Relaxed structures from a DFT study of the reaction Al* + Ga(CH3)3(g) → [1 Ga in Al's place]* + Al(CH3)3(g) at a top Al atom (originally bonded to 3 O) on bare amorphous Al2O3

They can include metastable forms and reference structures, such as a clean host or a free molecule. Learned potentials proposed many of the starting structures, and made any amorphous part.

A slab (Al35GaH6O57), relaxed in r2SCAN+rVV10 with the first 52 atoms held:
99
Lattice="10.3634 0 0 -0.0736 10.699 0 0 0 30" pbc="T T F"
H 0.559 4.656 6
H 9.607 0.713 6.199
H 5.632 10.403 6.731
O 0.467 5.129 6.829
O 9.748 10.666 6.761
H 9.216 6.821 7.071
O 5.081 10.394 7.52
H 5.85 3.325 7.611
H 1.074 0.032 7.696
O 8.667 6.339 7.703
O 9.895 2.857 7.856
O 7.309 9.059 7.923
O 7.394 1.112 8.008
O 5.21 2.731 8.013
O 2.407 3.369 8.13
Al 9.449 4.684 8.081
Al 1.776 5.05 8.104
O 2.843 6.349 8.106
Al 8.641 10.293 8.097
O 1.708 0.529 8.281
Al 1.059 2.227 8.485
Al 5.694 1.061 8.626
O 7.882 4.029 8.639
O 9.609 8.793 8.656
Al 8.473 2.212 8.85
Al 5.698 9.097 8.78
Al 8.071 7.672 8.858
O 3.776 9.044 9.201
Al 3.864 3.176 9.336
O 0.419 4.942 9.326
O 9.387 0.712 9.424
Al 3.141 7.388 9.432
O 4.031 1.361 9.509
O 6.329 7.542 9.528
Al 2.936 10.63 9.5
O 5.972 10.427 9.972
Al 6.879 4.149 10.114
O 0.801 2.328 10.245
O 5.134 4.168 10.174
Al 10.305 8.272 10.16
O 1.593 7.613 10.329
O 9.011 7.104 10.36
O 7.605 2.534 10.503
O 2.728 4.054 10.619
Al 0.226 0.58 10.739
O 4.096 6.629 10.674
Al 0.954 4.024 10.781
O 1.936 10.629 10.955
O 7.274 5.504 11.122
Al 5.875 6.843 11.183
O 9.971 9.604 11.252
Al 4.009 4.947 11.604
Al 5.896 10.106 11.678
Al 8.938 6.035 11.779
Al 8.101 1.826 11.995
O 10.136 4.62 11.997
Al 1.839 7.176 12.054
O 6.301 8.39 12.146
O 9.784 1.365 12.178
O 7.267 0.356 12.471
O 0.117 7.356 12.517
O 4.406 10.536 12.543
O 2.461 5.626 12.62
O 5.208 5.946 12.645
O 4.576 3.476 12.696
Al 2.532 10.353 12.699
O 2.551 8.509 12.943
Al 10.09 9.034 12.915
O 2.347 1.484 13.223
O 7.585 2.792 13.412
Al 0.597 1.37 13.529
O 8.53 5.861 13.512
O 0.77 10.308 13.554
Al 3.5 2.626 13.827
Al 5.925 3.261 13.844
Al 6.907 8.332 13.827
O 8.554 9.042 13.796
Al 9.885 4.64 13.886
Al 7.8 10.621 14.138
O 0.009 2.883 14.185
Al 4.858 0.044 14.324
Al 2.387 5.379 14.393
Al 5.112 6.048 14.365
O 5.006 1.804 14.511
O 6.282 9.857 14.59
O 0.708 5.588 14.789
Al 2.715 8.365 14.761
Al 8.741 2.628 14.87
O 2.973 3.868 14.855
O 6.082 4.646 14.918
O 3.524 6.701 14.9
O 6.43 7.076 14.859
O 3.425 9.927 14.939
Al 7.695 5.714 15.141
O 8.701 0.964 15.166
O 8.699 4.241 15.399
O 1.214 8.214 15.6
Ga 10.302 7.04 15.69
O 8.666 6.806 16.175
